Relaxed structures: LaOI on MgAl2S4

In the stack, the two sheets are strained by up to about 3% to share a cell.

The stack (Al30I20La20Mg15O20S60), relaxed in r2SCAN+rVV10:
165
Lattice="13.1738 0 0 -0.2567 13.1713 0 0 0 32.8857" pbc="T T F"
S 13.168 0.006 6.989
S 9.638 0.884 6.993
S 6.108 1.762 6.993
S 2.578 2.64 6.989
S 12.222 3.518 6.993
S 8.692 4.396 6.993
S 5.161 5.274 6.989
S 1.631 6.152 6.993
S 11.275 7.03 6.993
S 7.745 7.909 6.989
S 4.215 8.786 6.993
S 0.685 9.664 6.993
S 10.328 10.543 6.989
S 6.798 11.421 6.993
S 3.268 12.299 6.993
Al 7.607 0.291 7.959
Al 4.077 1.17 7.96
Al 0.548 2.046 7.957
Al 10.191 2.926 7.96
Al 6.66 3.804 7.96
Al 3.132 4.68 7.957
Al 12.774 5.56 7.96
Al 9.244 6.438 7.96
Al 5.715 7.315 7.958
Al 2.184 8.194 7.96
Al 11.827 9.073 7.96
Al 8.299 9.949 7.957
Al 4.767 10.829 7.96
Al 1.237 11.707 7.96
Al 10.882 12.583 7.957
S 7.615 0.284 10.112
S 4.088 1.159 10.112
S 0.552 2.042 10.11
S 10.198 2.918 10.113
S 6.671 3.794 10.112
S 3.136 4.677 10.11
S 12.782 5.553 10.113
S 9.254 6.428 10.112
S 5.719 7.311 10.11
S 2.191 8.187 10.113
S 11.838 9.062 10.112
S 8.303 9.945 10.11
S 4.775 10.821 10.112
S 1.248 11.696 10.111
S 10.886 12.58 10.109
Mg 9.635 0.886 11.506
Mg 6.124 1.746 11.509
Mg 2.586 2.632 11.492
Mg 12.219 3.521 11.506
Mg 8.708 4.38 11.509
Mg 5.17 5.266 11.492
Mg 1.628 6.155 11.506
Mg 11.291 7.014 11.509
Mg 7.753 7.9 11.492
Mg 4.211 8.79 11.506
Mg 0.701 9.649 11.509
Mg 10.336 10.535 11.491
Mg 6.795 11.424 11.506
Mg 3.284 12.283 11.509
Mg -0.254 13.169 11.491
S 2.03 0.592 12.882
S 11.673 1.471 12.883
S 8.143 2.35 12.889
S 4.613 3.228 12.884
S 1.083 4.107 12.884
S 10.727 4.985 12.89
S 7.197 5.862 12.886
S 3.667 6.74 12.886
S 0.136 7.617 12.89
S 9.78 8.494 12.884
S 6.25 9.373 12.882
S 2.72 10.252 12.885
S 12.364 11.131 12.878
S 8.834 12.009 12.878
S 5.303 12.887 12.885
Al 2.034 0.587 15.032
Al 11.68 1.462 15.035
Al 8.148 2.342 15.041
Al 4.616 3.223 15.034
Al 1.089 4.099 15.035
Al 10.733 4.977 15.042
Al 7.202 5.857 15.037
Al 3.674 6.734 15.038
Al 0.143 7.612 15.042
Al 9.785 8.491 15.035
Al 6.257 9.368 15.033
Al 2.727 10.248 15.035
Al 12.37 11.129 15.027
Al 8.842 12.004 15.028
Al 5.31 12.881 15.036
S 9.648 0.87 16.001
S 6.112 1.75 15.998
S 2.584 2.625 15.996
S 12.232 3.502 15.996
S 8.701 4.384 16.002
S 5.173 5.262 16.007
S 1.644 6.141 16.008
S 11.285 7.022 16.009
S 7.755 7.9 16.008
S 4.225 8.779 15.997
S 0.693 9.662 15.989
S 10.344 10.536 15.984
S 6.816 11.41 15.987
S 3.282 12.289 15.995
S -0.25 13.164 16.003
I 11.496 0.831 19.715
I 7.524 2.148 19.718
I 3.546 3.468 19.722
I 12.738 4.786 19.721
I 8.759 6.099 19.717
I 4.782 7.41 19.72
I 0.803 8.724 19.729
I 9.993 10.044 19.735
I 6.01 11.366 19.731
I 2.035 12.686 19.721
La 4.907 0.829 21.616
La 0.929 2.146 21.615
La 10.125 3.463 21.615
La 6.147 4.78 21.615
La 2.169 6.097 21.615
La 11.365 7.414 21.616
La 7.387 8.731 21.616
La 3.41 10.048 21.616
La 12.606 11.367 21.616
La 8.628 12.684 21.617
O 0.309 0.17 22.799
O 6.896 0.171 22.794
O 2.919 1.487 22.793
O 9.505 1.487 22.798
O 5.528 2.804 22.798
O 12.115 2.804 22.793
O 1.55 4.121 22.798
O 8.137 4.121 22.794
O 4.159 5.439 22.795
O 10.745 5.438 22.798
O 0.181 6.755 22.795
O 6.768 6.756 22.799
O 2.791 8.073 22.799
O 9.377 8.072 22.795
O 5.399 9.39 22.794
O 11.986 9.39 22.799
O 1.421 10.708 22.794
O 8.008 10.708 22.799
O 4.03 12.025 22.799
O 10.617 12.025 22.793
La 11.494 0.83 23.978
La 7.516 2.147 23.977
La 3.538 3.464 23.977
La 12.734 4.781 23.977
La 8.757 6.098 23.977
La 4.779 7.414 23.977
La 0.801 8.731 23.977
La 9.997 10.049 23.976
La 6.019 11.366 23.977
La 2.041 12.683 23.977
I 4.908 0.829 25.871
I 0.93 2.146 25.871
I 10.126 3.463 25.871
I 6.148 4.78 25.871
I 2.17 6.097 25.872
I 11.366 7.415 25.872
I 7.389 8.732 25.871
I 3.411 10.049 25.871
I 12.607 11.366 25.871
I 8.629 12.683 25.871
